Relaxed structures: GaAs0.5625P0.375Sb0.0625/In0.125Al0.6875Ga0.1875P on GaP(001)

Each layer is strained to the substrate's lattice, and an alloy is one quasirandom cell.

Bulk GaAs0.5625P0.375Sb0.0625, strained in its (001) plane (9 As, 16 Ga, 6 P and 1 Sb atoms), relaxed in r2SCAN+rVV10:
32
Lattice="7.6863 0 0 0 7.6863 0 0 0 11.4793" pbc="T T T"
Ga 3.826 -0.001 0.665
Ga 3.84 3.847 0.727
Ga 0.015 7.639 0.711
Ga 0 3.893 0.771
P 1.934 3.861 2.131
P 5.75 3.861 2.128
As 1.936 7.673 2.131
As 5.749 7.673 2.126
Ga 1.924 1.954 3.502
Ga 5.763 1.968 3.52
Ga 1.968 5.738 3.552
Ga 5.714 5.723 3.568
As 0.014 1.912 4.971
As 3.83 1.914 4.974
As 0.011 5.773 4.973
P 3.828 5.772 4.969
Ga 3.764 3.895 6.342
Ga 0.089 3.842 6.393
Ga 3.842 7.633 6.418
Ga 7.685 7.685 6.469
As 1.944 3.86 7.909
Sb 5.753 3.854 7.911
As 1.937 7.67 7.917
As 5.747 7.664 7.928
Ga 5.71 1.845 9.449
Ga 1.974 1.928 9.359
Ga 1.924 5.759 9.41
Ga 5.765 5.829 9.498
As 0.019 1.927 10.808
P 3.822 1.925 10.814
P 0.019 5.761 10.813
P 3.826 5.762 10.812

Bulk In0.125Al0.6875Ga0.1875P, strained in its (001) plane (11 Al, 3 Ga, 2 In and 16 P atoms), relaxed in r2SCAN+rVV10:
32
Lattice="7.6863 0 0 0 7.6863 0 0 0 11.1644" pbc="T T T"
In 3.865 3.856 0.673
Al 7.668 3.86 0.677
Al 3.858 7.669 0.671
Al 7.67 7.671 0.674
P 1.923 7.589 2.007
P 1.828 3.937 2.094
P 5.761 7.685 2.094
P 5.864 3.839 2.183
In 1.909 1.9 3.514
Al 5.778 1.904 3.519
Ga 1.908 5.781 3.512
Al 5.777 5.779 3.512
P 0 5.778 4.905
P 3.842 5.768 4.886
P 3.936 1.92 4.975
P 7.591 1.915 4.996
Ga 3.855 3.863 6.304
Al 7.676 3.866 6.304
Al 3.854 7.669 6.304
Al 7.675 7.67 6.303
P 1.91 0.003 7.655
P 1.921 3.845 7.676
P 5.768 3.854 7.694
P 5.776 7.674 7.673
Al 1.906 1.91 9.049
Al 5.782 1.907 9.048
Ga 1.904 5.779 9.042
Al 5.779 5.776 9.043
P 3.844 1.824 10.379
P 7.671 5.764 10.442
P 3.852 5.859 10.356
P 0.001 1.924 10.467

A superlattice of the two layers (16 Al, 14 As, 28 Ga, 4 In, 33 P and 1 Sb atoms), relaxed in r2SCAN:
96
Lattice="7.6863 0 0 0 7.6863 0 0 0 33.9684" pbc="T T T"
Ga 3.874 7.665 0.669
Ga 7.656 7.657 0.73
Ga 3.86 3.867 0.765
Ga 7.669 3.879 0.79
P 1.931 3.858 2.136
As 1.94 7.676 2.096
P 5.754 3.877 2.177
As 5.746 7.655 2.186
Ga 1.928 1.944 3.501
Ga 5.758 1.97 3.547
Ga 1.96 5.748 3.544
Ga 5.72 5.718 3.626
As 0.021 1.907 4.982
As 3.822 1.912 4.99
As 0.026 5.776 5.002
P 3.81 5.774 4.983
Ga 0.098 3.836 6.409
Ga 3.757 3.896 6.352
Ga 3.837 7.633 6.433
Ga 0.002 0.002 6.492
As 1.948 3.86 7.925
Sb 5.75 3.853 7.918
As 1.939 7.672 7.938
As 5.744 7.663 7.944
Ga 1.977 1.932 9.371
Ga 1.928 5.757 9.425
Ga 5.702 1.846 9.463
Ga 5.761 5.826 9.515
As 0.021 1.933 10.808
P 3.814 1.923 10.834
P 0.023 5.755 10.819
P 3.822 5.765 10.838
Ga 3.809 0.004 12.178
Ga 3.837 3.843 12.226
Ga 0.031 7.642 12.178
Ga 0.005 3.89 12.261
P 1.93 3.86 13.636
P 5.754 3.852 13.611
As 5.772 7.685 13.58
As 1.912 7.676 13.651
Ga 1.896 1.968 15.028
Ga 5.789 1.955 14.999
Ga 5.733 5.739 15.006
Ga 1.948 5.726 15.072
As 3.851 1.84 16.422
P 3.869 5.837 16.399
As 7.678 1.942 16.526
As 7.653 5.745 16.48
In 3.877 3.89 17.947
Al 3.867 7.622 17.909
Al 7.656 3.867 17.995
Al 7.661 7.662 17.954
P 1.933 7.574 19.259
P 1.838 3.946 19.371
P 5.751 7.678 19.364
P 5.851 3.843 19.485
In 1.92 1.891 20.767
Al 5.769 1.896 20.794
Ga 1.909 5.784 20.791
Al 5.775 5.785 20.798
P 3.932 1.917 22.248
P 0 5.782 22.181
P 3.841 5.773 22.165
P 7.597 1.911 22.252
Ga 3.855 3.863 23.574
Al 7.678 3.861 23.566
Al 3.853 7.671 23.578
Al 7.677 7.675 23.571
P 1.91 0.005 24.922
P 1.919 3.845 24.942
P 5.777 7.677 24.938
P 5.771 3.853 24.958
Al 1.908 1.91 26.312
Al 5.782 1.907 26.311
Ga 1.904 5.782 26.305
Al 5.779 5.778 26.304
P 3.845 1.821 27.64
P 3.853 5.862 27.619
P 0.002 1.922 27.724
P 7.672 5.768 27.7
In 3.865 3.854 29.095
Al 7.673 3.86 29.087
Al 3.858 7.672 29.101
Al 7.673 7.673 29.099
P 1.921 7.595 30.437
P 5.767 0.003 30.519
P 1.823 3.936 30.508
P 5.873 3.838 30.588
In 1.897 1.909 31.944
Al 5.787 1.916 31.935
Ga 1.902 5.775 31.929
Al 5.781 5.77 31.916
P 3.848 5.744 33.276
P 7.678 5.765 33.318
P 3.943 1.945 33.373
P 7.582 1.928 33.433
